Relaxed structures from a DFT study of interstitial H near the interface of amorphous Al2O3 on amorphous InGaZn4O7

They can include metastable forms and reference structures, such as a clean host or a free molecule. Learned potentials proposed many of the starting structures, and made any amorphous part.

A periodic cell (Al52Ga11HIn11O155Zn44, charge +1), relaxed in r2SCAN:
274
Lattice="11 0 0 0 11 0 0 0 25.5228" pbc="T T T"
O 2.196 0.307 0.042
Al 3.635 1.344 0.067
Zn 3.59 4.376 0.06
Zn 0.567 1.327 0.157
O 5.538 3.89 0.177
O 8.568 7.744 0.165
Al 10.684 4.58 0.344
Zn 2.314 6.908 0.292
Zn 10.535 7.904 0.427
Zn 5.107 8.631 0.371
Ga 6.665 0.496 0.505
In 7.563 5.815 0.639
O 7.011 9.722 0.57
O 3.225 8.81 0.776
Zn 8.632 2.304 1.407
O 6.02 7.19 1.446
O 3.001 5.597 1.453
O 3.986 1.871 1.727
O 10.446 1.565 1.811
O 7.788 4.003 2.047
O 6.909 1.346 2.116
O 10.852 4.475 2.142
O 0.874 7.621 2.103
In 7.758 8.453 2.101
In 5.754 3.189 2.277
Zn 4.465 6.522 2.393
Zn 1.339 5.729 2.551
O 8.733 6.629 2.581
Zn 2.39 8.876 2.588
Zn 10.743 10.889 2.712
O 9.568 9.367 2.921
O 1.7 10.663 3.045
Ga 3.073 0.954 3.058
Zn 0.321 2.772 3.166
O 4.848 4.856 3.329
Zn 10.48 7.665 3.515
In 8.965 4.837 3.62
O 3.812 7.919 3.65
O 6.979 9.606 3.635
O 2.157 2.418 3.819
O 4.411 0.008 3.88
Zn 6.332 0.642 3.886
O 5.735 2.526 4.363
O 1.908 5.5 4.447
Zn 5.328 8.925 4.451
Ga 8.701 10.031 4.535
In 3.356 3.907 4.62
O 10.302 0.192 4.732
O 10.191 3.38 4.714
Zn 5.706 5.734 4.839
O 0.883 8.386 4.889
O 9.935 6.342 5.069
Zn 2.577 7.344 5.081
Zn 1.042 10.329 5.07
O 7.573 5.061 5.252
O 7.72 0.405 5.403
O 6.303 7.369 5.578
Zn 4.213 0.326 5.773
In 0.359 4.826 5.769
O 8.839 8.705 5.833
Zn 9.458 1.545 5.932
Ga 8.096 6.887 5.917
In 6.596 3.296 6.117
O 4.615 4.596 6.085
O 5.267 9.79 6.233
O 2.352 0.111 6.251
In 10.692 7.935 6.614
O 1.826 3.548 6.657
O 3.241 7.764 6.848
H 4.316 2.594 6.865
Zn 7.035 10.383 6.854
Zn 1.521 1.617 7.029
O 4.844 1.786 6.961
O 8.189 2.413 7.165
Zn 5.254 8.146 7.275
O 0.578 6.145 7.435
O 10.699 1.465 7.598
Zn 2.606 9.537 7.564
O 8.748 6.888 7.726
O 0.654 9.375 7.673
Zn 4.685 5.104 7.97
O 6.279 4.049 8.132
Zn 2.337 6.762 8.229
Ga 1.966 3.811 8.527
O 5.575 6.744 8.537
O 6.875 9.54 8.516
Zn 9.736 2.854 8.578
Zn 4.168 1.083 8.709
Zn 0.015 10.861 8.697
Zn 7.037 2.415 8.83
Zn 7.304 5.641 8.847
O 2.514 2.085 8.903
Zn 10.243 5.703 8.942
O 3.868 10.202 8.91
O 3.118 5.099 9.108
O 8.78 4.46 9.334
In 8.492 8.441 9.268
O 0.385 4.001 9.415
O 2.346 7.717 9.85
O 9.518 10.17 9.78
O 5.709 1.4 9.874
O 8.585 2.049 10.096
Zn 5.754 10.168 10.091
O 10.374 7.173 10.216
O 1.194 10.963 10.28
O 7.517 7.031 10.448
Zn 5.519 7.245 10.404
In 2.861 9.578 10.731
Ga 8.551 0.395 10.887
In 2.139 1.694 11.022
Ga 1.031 7.275 11.028
Ga 8.427 3.689 11.122
Zn 3.446 5.105 11.229
O 6.595 3.899 11.308
O 4.783 8.817 11.254
Ga 5.409 2.459 11.367
Zn 0.409 4.397 11.385
O 7.144 10.422 11.419
O 3.706 3.178 11.463
Zn 10.806 10.034 11.462
O 3.536 0.312 11.782
O 9.61 4.952 11.84
Zn 8.941 6.925 11.798
O 1.679 5.784 12.017
O 4.925 6.121 11.95
O 1.179 8.802 12.041
O 9.771 0.439 12.248
O 0.714 2.671 12.171
O 9.384 8.642 12.649
Zn 6.456 5.283 12.767
O 8.445 2.662 12.877
Zn 4.748 7.822 13.001
Zn 7.737 9.579 13.05
O 5.647 1.629 13.103
Ga 10.177 2.014 13.175
Al 4.15 0.524 13.399
O 7.989 6.219 13.612
Zn 10.994 8.576 13.7
Zn 9.659 5.274 13.81
O 3.004 7.53 13.861
Al 1.993 6.073 14.016
Ga 7.109 2.42 14.111
Zn 4.313 3.263 14.062
O 6.342 8.317 14.112
O 3.204 1.659 14.247
Zn 1.584 2.683 14.158
O 2.72 4.428 14.204
O 0.204 6.66 14.213
O 6.18 4.069 14.329
O 4.23 9.979 14.324
O 0.225 1.247 14.425
O 10.502 3.71 14.396
O 7.197 10.644 14.61
O 1.234 9.614 14.824
Al 2.857 8.914 14.933
Al 7.573 7.307 14.978
Al 5.783 9.76 15.265
Al 0.371 10.988 15.556
O 7.806 1.893 15.753
O 9.064 7.811 15.83
O 9.713 10.412 15.946
Al 8.132 0.184 15.973
O 4.343 5.694 15.998
O 1.806 6.001 15.964
Al 0.17 6.71 16.047
O 4.58 3.242 16.143
Al 10.751 3.76 16.117
Al 2.953 4.443 16.135
Al 5.893 4.774 16.056
O 1.491 3.248 16.249
O 6.823 6.369 16.238
O 5.317 0.154 16.556
O 10.096 5.406 16.579
O 3.19 8.411 16.58
O 6.389 8.902 16.703
O 7.391 4.146 16.98
Al 9.733 8.96 16.968
O 0.91 0.516 17.064
Al 4.829 1.782 17.101
O 0.335 8.188 17.066
O 9.849 2.844 17.25
Al 3.52 6.493 17.407
Al 1.61 1.988 17.528
Al 7.955 2.521 17.53
Al 8.537 5.367 17.536
O 7.738 0.036 17.722
Al 6.425 7.461 17.802
Al 1.929 8.653 17.826
O 3.28 1.537 17.939
O 3.062 4.73 17.92
Al 6.084 10.251 17.98
O 6.156 2.332 18.199
O 5.03 6.549 18.433
O 7.788 6.605 18.572
O 2.428 7.197 18.624
O 9.474 9.431 18.665
O 2.227 10.033 18.842
O 1.089 2.936 18.921
O 8.774 1.908 19.115
Al 10.193 3.071 19.109
O 9.173 4.576 19.089
O 5.979 8.822 19.078
Al 8.941 0.145 19.242
O 5.09 0.135 19.326
Al 3.33 0.346 19.251
Al 2.504 4.178 19.471
Al 5.741 3.096 19.716
O 3.939 3.107 20.103
O 6.457 4.689 20.055
O 1.141 5.288 20.071
Al 5.194 5.929 20.081
O 0.731 8.407 20.145
Al 10.004 8.501 20.059
Al 8.189 5.621 20.151
O 10.679 0.253 20.263
Al 2.026 6.957 20.333
Al 1.186 10.141 20.419
O 9.349 6.986 20.469
O 3.572 5.582 20.643
Al 5.037 8.647 20.571
O 7.754 10.799 20.557
O 2.447 0.428 20.792
Al 6.105 0.344 20.859
O 10.537 3.03 20.952
O 3.306 8.341 20.981
O 5.907 2.068 21.148
O 5.852 7.159 21.191
Al 0.575 4.363 21.429
O 9.525 9.184 21.645
Al 10.75 1.426 21.673
O 5.295 9.988 21.665
Al 4.261 2.631 21.845
O 8.369 5.546 22.027
O 2.188 3.762 22.066
O 1.83 6.636 22.146
Al 9.031 7.295 22.189
Al 8.407 10.481 22.225
O 0.959 10.063 22.361
O 9.239 1.124 22.522
Al 3.289 5.339 22.513
Al 2.357 0.316 22.581
Al 2.969 8.076 22.748
O 3.964 1.151 22.781
O 4.714 4.081 22.822
O 6.841 0.32 23.003
O 1.071 1.606 22.959
O 10.791 4.821 22.969
O 7.633 7.935 23.002
Al 5.972 7.221 23.078
O 4.206 6.836 23.171
Al 8.962 4.576 23.334
O 10.431 7.496 23.291
O 7.557 3.377 23.398
Al 10.62 9.313 23.373
Al 5.074 10.571 23.39
Al 7.905 1.658 23.546
O 3.259 9.852 23.503
Al 0.808 6.357 23.655
Al 1.658 3.263 23.785
O 8.97 9.946 23.897
Al 6.045 4.214 23.996
O 2.296 5.099 24.113
O 5.759 8.867 24.092
O 6.527 5.882 24.21
O 1.928 7.875 24.224
Al 7.707 8.884 24.545
O 3.023 2.729 24.787
Al 2.129 9.568 25.022
O 5.059 0.412 25.097
O 0.399 3.164 25.107
O 9.08 4.736 25.119
O 0.302 9.556 25.096
O 8.036 1.473 25.272
O 0.356 6.147 25.44

A periodic cell (Al52Ga11HIn11O155Zn44, charge +1), relaxed in r2SCAN:
274
Lattice="11 0 0 0 11 0 0 0 25.5228" pbc="T T T"
O 2.185 0.29 0.057
Al 3.622 1.328 0.079
Zn 3.573 4.335 0.092
Zn 0.549 1.309 0.161
O 5.516 3.876 0.186
Zn 2.396 6.835 0.188
O 8.564 7.742 0.18
Al 10.671 4.575 0.328
Zn 10.54 7.901 0.442
Zn 5.098 8.609 0.372
Ga 6.664 0.482 0.466
In 7.557 5.822 0.642
O 6.994 9.706 0.569
O 3.209 8.772 0.756
Zn 8.611 2.295 1.389
O 2.99 5.589 1.469
O 5.993 7.172 1.47
O 3.967 1.868 1.738
O 10.419 1.544 1.808
O 7.763 4.01 2.021
O 6.904 1.331 2.067
O 10.82 4.473 2.125
O 0.798 7.644 2.116
In 7.732 8.454 2.118
In 5.741 3.177 2.278
Zn 4.45 6.502 2.444
Zn 1.282 5.768 2.501
O 8.694 6.627 2.603
Zn 2.349 8.855 2.552
Zn 10.741 10.881 2.741
O 9.526 9.384 2.943
O 1.694 10.641 3.049
Ga 3.059 0.933 3.071
Zn 0.268 2.772 3.148
O 4.754 4.823 3.426
Zn 10.43 7.676 3.543
In 8.921 4.821 3.617
O 3.765 7.923 3.643
O 6.947 9.593 3.666
Zn 6.357 0.62 3.834
O 2.097 2.391 3.793
O 4.425 0.033 3.892
O 5.924 2.532 4.298
O 1.805 5.545 4.434
Zn 5.258 8.944 4.445
In 3.164 3.942 4.607
Ga 8.682 10.037 4.563
O 10.162 3.386 4.703
O 10.315 0.168 4.761
Zn 5.739 5.557 4.904
O 0.83 8.387 4.902
O 9.864 6.353 5.09
Zn 2.524 7.377 5.078
Zn 1.069 10.323 5.113
O 7.574 4.969 5.297
O 7.719 0.43 5.421
O 6.261 7.259 5.58
Zn 4.335 0.467 5.788
In 0.267 4.856 5.79
Ga 8.077 6.872 5.934
O 8.8 8.71 5.857
Zn 9.558 1.501 5.989
In 6.766 3.063 6.11
O 2.436 0.142 6.199
O 4.439 4.358 6.209
O 5.234 9.768 6.227
H 4.534 3.367 6.531
O 1.749 3.581 6.627
In 10.664 7.974 6.652
O 3.25 7.757 6.829
O 4.971 1.922 6.868
Zn 6.985 10.41 6.856
Zn 1.616 1.621 7.028
Zn 5.266 8.106 7.24
O 8.325 2.35 7.255
O 0.562 6.178 7.444
Zn 2.718 9.59 7.511
O 10.802 1.468 7.622
O 0.732 9.419 7.609
O 8.745 6.913 7.742
O 6.385 4.085 8.047
Zn 4.761 5.051 8.127
Zn 2.335 6.798 8.223
Zn 4.284 1.221 8.542
Ga 1.975 3.84 8.491
O 5.598 6.748 8.547
O 6.867 9.561 8.515
Zn 9.824 2.843 8.633
Zn 0.074 10.852 8.694
Zn 7.366 5.673 8.831
O 2.573 2.137 8.876
Zn 7.091 2.478 8.871
O 3.893 10.331 8.899
Zn 10.266 5.719 8.975
O 3.117 5.13 9.103
In 8.476 8.486 9.29
O 0.418 4.017 9.426
O 8.813 4.469 9.353
O 2.366 7.759 9.84
O 9.556 10.189 9.769
O 5.742 1.451 9.868
O 8.635 2.071 10.129
Zn 5.736 10.243 10.064
O 10.403 7.202 10.224
O 1.215 -0.001 10.288
Zn 5.55 7.291 10.405
O 7.54 7.046 10.456
In 2.884 9.631 10.696
Ga 8.575 0.403 10.88
In 2.187 1.733 10.982
Ga 1.062 7.311 11.031
Ga 8.456 3.715 11.143
Zn 3.458 5.137 11.243
O 4.791 8.854 11.239
O 6.617 3.921 11.301
Ga 5.43 2.478 11.372
Zn 0.442 4.412 11.403
O 7.171 10.406 11.379
O 3.734 3.215 11.476
Zn 10.839 10.071 11.473
O 3.563 0.349 11.776
O 9.644 4.978 11.849
Zn 8.972 6.944 11.8
O 4.943 6.152 11.941
O 1.699 5.813 12.019
O 1.206 8.836 12.044
O 0.741 2.672 12.16
O 9.77 0.444 12.266
O 9.397 8.657 12.654
Zn 6.467 5.308 12.76
O 8.466 2.692 12.89
Zn 4.747 7.857 12.984
Zn 7.745 9.594 13.038
O 5.67 1.641 13.101
Ga 10.197 2.027 13.17
Al 4.165 0.541 13.397
O 8.001 6.229 13.613
Zn 0.01 8.591 13.696
Zn 9.672 5.291 13.818
O 3.016 7.543 13.866
Al 2.007 6.088 14.023
Ga 7.121 2.439 14.113
Zn 1.6 2.687 14.149
Zn 4.322 3.283 14.051
O 6.347 8.327 14.103
O 2.726 4.441 14.203
O 0.219 6.676 14.218
O 3.225 1.674 14.255
O 6.185 4.086 14.321
O 4.237 9.991 14.317
O 0.236 1.261 14.428
O 10.527 3.727 14.39
O 7.203 10.65 14.605
O 1.242 9.628 14.827
Al 2.865 8.93 14.933
Al 7.574 7.318 14.973
Al 5.788 9.766 15.258
Al 0.374 -0.001 15.556
O 7.809 1.899 15.753
O 9.059 7.82 15.832
O 9.716 10.422 15.943
Al 8.134 0.19 15.969
O 4.346 5.7 15.998
O 1.819 6.011 15.973
Al 0.181 6.716 16.05
O 4.588 3.251 16.139
Al 10.761 3.767 16.113
Al 2.963 4.443 16.135
Al 5.896 4.782 16.052
O 1.5 3.254 16.249
O 6.825 6.376 16.234
O 5.319 0.16 16.55
O 10.102 5.414 16.576
O 3.193 8.421 16.579
O 6.381 8.905 16.699
O 7.394 4.153 16.972
Al 9.733 8.968 16.963
O 0.91 0.522 17.067
Al 4.832 1.787 17.093
O 0.336 8.197 17.063
O 9.854 2.853 17.243
Al 3.514 6.497 17.401
Al 1.613 1.994 17.524
Al 7.957 2.53 17.525
Al 8.539 5.376 17.528
O 7.736 0.033 17.716
Al 6.421 7.464 17.798
Al 1.929 8.658 17.82
O 3.283 1.541 17.934
O 3.069 4.729 17.922
Al 6.081 10.253 17.976
O 6.158 2.335 18.194
O 5.023 6.557 18.433
O 7.782 6.606 18.569
O 2.42 7.198 18.619
O 9.47 9.431 18.662
O 2.223 10.034 18.84
O 1.091 2.937 18.92
O 8.776 1.909 19.105
Al 10.193 3.074 19.102
O 9.169 4.577 19.082
O 5.977 8.825 19.076
Al 8.936 0.144 19.236
Al 3.325 0.349 19.247
O 5.085 0.137 19.324
Al 2.501 4.177 19.469
Al 5.736 3.094 19.711
O 6.448 4.688 20.049
O 3.933 3.102 20.107
O 1.133 5.286 20.064
Al 8.181 5.619 20.143
Al 5.184 5.927 20.077
O 0.723 8.405 20.143
Al 9.996 8.497 20.054
O 10.672 0.251 20.257
Al 2.015 6.954 20.326
Al 1.178 10.14 20.412
O 9.346 6.98 20.465
O 3.565 5.576 20.643
Al 5.029 8.643 20.564
O 7.747 10.8 20.55
O 2.438 0.427 20.787
Al 6.098 0.34 20.857
O 10.532 3.031 20.948
O 3.296 8.335 20.974
O 5.908 2.068 21.144
O 5.838 7.156 21.192
Al 0.566 4.367 21.427
O 9.509 9.179 21.639
Al 10.743 1.425 21.665
O 5.285 9.982 21.66
Al 4.267 2.624 21.844
O 8.351 5.546 22.019
O 2.171 3.77 22.077
O 1.817 6.626 22.141
Al 9.016 7.295 22.181
Al 8.397 10.479 22.219
O 0.947 10.058 22.354
O 9.228 1.123 22.509
Al 3.278 5.333 22.513
Al 2.348 0.311 22.574
Al 2.952 8.077 22.735
O 3.958 1.145 22.771
O 4.703 4.075 22.825
O 6.828 0.319 22.993
O 1.063 1.6 22.953
O 10.775 4.826 22.965
O 7.622 7.922 23.009
Al 5.957 7.219 23.079
O 4.188 6.837 23.174
Al 8.944 4.579 23.326
O 10.411 7.495 23.287
O 7.538 3.382 23.394
Al 10.608 9.312 23.371
Al 5.059 10.564 23.384
Al 7.891 1.663 23.524
O 3.245 9.849 23.497
Al 0.781 6.359 23.646
Al 1.648 3.247 23.785
O 8.955 9.941 23.891
Al 6.027 4.212 24.006
O 2.3 5.101 24.127
O 5.746 8.862 24.09
O 6.504 5.881 24.222
O 1.904 7.876 24.205
Al 7.703 8.872 24.548
O 3.009 2.708 24.788
Al 2.114 9.555 25.019
O 5.043 0.404 25.089
O 0.387 3.152 25.102
O 9.068 4.742 25.107
O 0.289 9.556 25.089
O 8.038 1.465 25.244
O 0.36 6.14 25.438

A periodic cell (Al52Ga11HIn11O155Zn44, charge +1), relaxed in r2SCAN:
274
Lattice="11 0 0 0 11 0 0 0 25.5228" pbc="T T T"
O 2.154 0.299 0.049
Zn 3.534 4.363 0.05
Al 3.589 1.34 0.075
O 5.471 3.867 0.148
Zn 0.53 1.325 0.198
O 8.534 7.752 0.206
Al 10.657 4.585 0.331
Zn 2.341 6.887 0.253
Zn 5.079 8.621 0.403
Ga 6.615 0.517 0.507
Zn 10.518 7.896 0.456
In 7.53 5.82 0.62
O 6.978 9.745 0.634
O 3.186 8.796 0.764
Zn 8.604 2.361 1.391
O 2.972 5.587 1.456
O 5.993 7.171 1.465
O 3.939 1.875 1.731
O 10.386 1.574 1.829
O 7.713 4.034 1.975
O 6.807 1.419 2.136
O 10.786 4.477 2.129
O 0.778 7.636 2.129
In 5.644 3.227 2.243
In 7.728 8.435 2.156
Zn 4.449 6.472 2.433
Zn 1.284 5.747 2.529
Zn 2.303 8.89 2.552
O 8.761 6.654 2.655
Zn 10.726 10.927 2.804
O 9.47 9.46 3.003
Ga 3.025 0.959 3.089
Zn 0.325 2.799 3.143
O 1.659 10.657 3.082
O 4.847 4.82 3.376
In 8.934 4.801 3.615
Zn 10.389 7.713 3.563
O 3.703 7.879 3.598
Zn 6.298 0.369 3.659
O 4.404 10.909 3.749
O 2.104 2.429 3.79
O 6.899 9.44 3.757
O 1.838 5.479 4.417
Zn 5.079 8.985 4.404
Ga 8.668 10.143 4.634
O 4.981 2.489 4.727
O 10.258 3.396 4.74
In 3.328 3.878 4.726
O 10.305 0.24 4.817
O 7.408 4.374 4.944
Zn 5.913 5.551 4.886
O 0.783 8.373 4.908
Zn 2.447 7.335 5.011
O 7.509 0.523 5.245
O 9.758 6.281 5.177
Zn 1.051 10.339 5.241
Zn 4.405 0.704 5.62
O 6.518 7.17 5.689
In 0.339 4.877 5.806
Zn 9.72 1.701 5.949
O 8.992 8.88 5.936
Ga 8.278 7.149 6.042
O 2.571 0.277 6.082
In 6.684 2.806 6.068
O 4.337 5.19 6.142
O 5 9.671 6.209
H 3.931 6.09 6.266
O 1.899 3.626 6.643
O 3.3 7.591 6.75
In 10.81 8.052 6.793
Zn 6.665 10.659 6.875
Zn 1.712 1.664 6.994
O 5.561 1.298 7.16
O 8.385 2.285 7.215
Zn 5.512 8.075 7.268
Zn 3.09 9.605 7.264
O 0.989 9.587 7.428
O 0.627 6.193 7.463
O 10.922 1.547 7.619
O 8.913 7.062 7.831
O 6.349 3.95 7.943
Zn 4.784 4.941 8.117
Zn 2.425 6.799 8.252
O 6.781 9.459 8.373
Ga 2.012 3.838 8.523
Zn 4.312 1.159 8.629
Zn 9.811 2.859 8.588
O 5.649 6.656 8.578
Zn 0.218 10.887 8.634
Zn 7.055 2.329 8.781
Zn 7.346 5.621 8.824
O 2.666 2.141 8.892
O 3.932 10.271 8.921
Zn 10.276 5.757 8.987
O 3.171 5.107 9.145
O 8.811 4.489 9.305
O 0.433 4.023 9.413
In 8.398 8.576 9.363
O 9.651 10.206 9.643
O 2.398 7.724 9.869
O 5.784 1.375 9.97
Zn 5.738 10.188 10.037
O 8.625 2.068 10.081
O 10.466 7.176 10.288
O 1.251 10.999 10.289
Zn 5.574 7.249 10.427
O 7.567 7.03 10.467
In 2.905 9.608 10.682
Ga 8.647 0.384 10.782
In 2.221 1.718 11.009
Ga 8.452 3.697 11.102
Ga 1.113 7.282 11.08
O 4.822 8.83 11.249
O 7.355 10.168 11.166
O 6.625 3.927 11.29
Zn 3.488 5.114 11.255
Ga 5.465 2.468 11.404
Zn 0.455 4.4 11.389
Zn 10.869 10.044 11.442
O 3.765 3.195 11.53
O 3.576 0.316 11.79
O 9.647 4.934 11.828
Zn 9.015 6.933 11.786
O 1.729 5.776 12.049
O 4.96 6.133 11.969
O 1.247 8.836 12.052
O 9.779 0.428 12.209
O 0.753 2.66 12.155
O 9.441 8.653 12.647
Zn 6.5 5.299 12.765
O 8.464 2.659 12.868
Zn 4.758 7.841 12.995
Zn 7.781 9.585 13
O 5.696 1.597 13.114
Ga 10.199 2.005 13.142
Al 4.171 0.523 13.408
O 8.032 6.218 13.608
Zn 0.043 8.585 13.695
Zn 9.693 5.266 13.797
O 3.027 7.527 13.876
Zn 4.32 3.275 14.042
Al 2.018 6.071 14.035
Ga 7.135 2.425 14.114
O 6.378 8.319 14.09
Zn 1.594 2.668 14.158
O 2.725 4.422 14.221
O 0.227 6.661 14.212
O 3.228 1.662 14.253
O 6.19 4.068 14.316
O 4.254 9.971 14.322
O 0.232 1.224 14.397
O 10.526 3.697 14.389
O 7.232 10.635 14.575
O 1.259 9.616 14.841
Al 2.88 8.915 14.941
Al 7.596 7.303 14.968
Al 5.815 9.752 15.24
Al 0.376 10.986 15.554
O 7.812 1.885 15.755
O 9.076 7.801 15.838
O 9.72 10.406 15.946
Al 8.139 0.176 15.964
Al 5.896 4.772 16.047
O 4.346 5.69 16
O 1.817 6.007 15.979
Al 0.173 6.711 16.046
O 4.589 3.241 16.138
Al 10.756 3.756 16.112
Al 2.964 4.431 16.139
O 6.826 6.367 16.221
O 1.495 3.244 16.25
O 5.337 0.155 16.536
O 10.102 5.401 16.573
O 3.203 8.41 16.59
O 6.396 8.899 16.691
O 7.392 4.143 16.973
Al 9.736 8.957 16.973
O 0.899 0.526 17.062
Al 4.833 1.777 17.089
O 0.338 8.188 17.067
O 9.848 2.847 17.246
Al 3.51 6.49 17.401
Al 1.61 1.989 17.529
Al 7.952 2.517 17.526
Al 8.54 5.363 17.528
O 7.738 0.027 17.716
Al 6.42 7.454 17.79
Al 1.929 8.649 17.821
O 3.282 1.526 17.927
O 3.064 4.723 17.923
Al 6.083 10.244 17.967
O 6.154 2.325 18.197
O 5.022 6.551 18.43
O 7.781 6.598 18.561
O 2.418 7.194 18.623
O 9.467 9.426 18.67
O 2.207 10.03 18.838
O 1.086 2.932 18.924
O 8.769 1.903 19.108
Al 10.186 3.068 19.103
O 9.168 4.575 19.087
O 5.976 8.818 19.071
Al 8.93 0.14 19.243
Al 3.317 0.339 19.244
O 5.077 0.122 19.318
Al 2.495 4.178 19.472
Al 5.728 3.092 19.711
O 6.442 4.686 20.049
O 3.925 3.1 20.098
O 1.124 5.287 20.062
Al 8.174 5.619 20.143
Al 5.18 5.928 20.077
Al 9.986 8.501 20.071
O 0.713 8.402 20.154
O 10.66 0.246 20.268
Al 2.007 6.955 20.327
Al 1.171 10.136 20.419
O 9.321 6.99 20.475
O 3.558 5.578 20.638
Al 5.028 8.644 20.564
O 7.74 10.803 20.563
Al 6.085 0.338 20.848
O 2.435 0.419 20.788
O 10.516 3.026 20.947
O 3.294 8.341 20.974
O 5.891 2.061 21.142
O 5.838 7.157 21.194
Al 0.557 4.361 21.419
Al 10.724 1.424 21.672
O 9.499 9.184 21.658
O 5.29 9.98 21.669
Al 4.243 2.623 21.838
O 8.342 5.542 22.023
O 2.166 3.761 22.059
O 1.812 6.632 22.139
Al 8.999 7.293 22.196
Al 8.381 10.481 22.238
O 0.94 10.055 22.365
O 9.216 1.124 22.536
Al 3.267 5.336 22.505
Al 2.336 0.313 22.577
Al 2.946 8.079 22.738
O 3.946 1.146 22.774
O 4.689 4.078 22.807
O 1.048 1.603 22.944
O 6.818 0.319 23.024
O 10.774 4.813 22.962
O 7.611 7.929 23.032
Al 5.949 7.224 23.086
O 4.184 6.84 23.17
Al 8.942 4.57 23.322
O 10.402 7.487 23.292
O 7.532 3.374 23.403
Al 10.593 9.306 23.38
Al 5.051 10.573 23.393
O 3.24 9.851 23.502
Al 7.881 1.657 23.559
Al 0.785 6.358 23.65
Al 1.619 3.25 23.773
O 8.94 9.945 23.913
Al 6.011 4.207 23.987
O 2.274 5.097 24.105
O 5.745 8.873 24.125
O 6.489 5.874 24.213
O 1.904 7.872 24.21
Al 7.677 8.892 24.577
O 2.978 2.713 24.776
Al 2.096 9.562 25.014
O 5.019 0.416 25.102
O 0.363 3.156 25.105
O 9.061 4.755 25.099
O 0.273 9.54 25.095
O 7.993 1.482 25.293
O 0.35 6.145 25.441
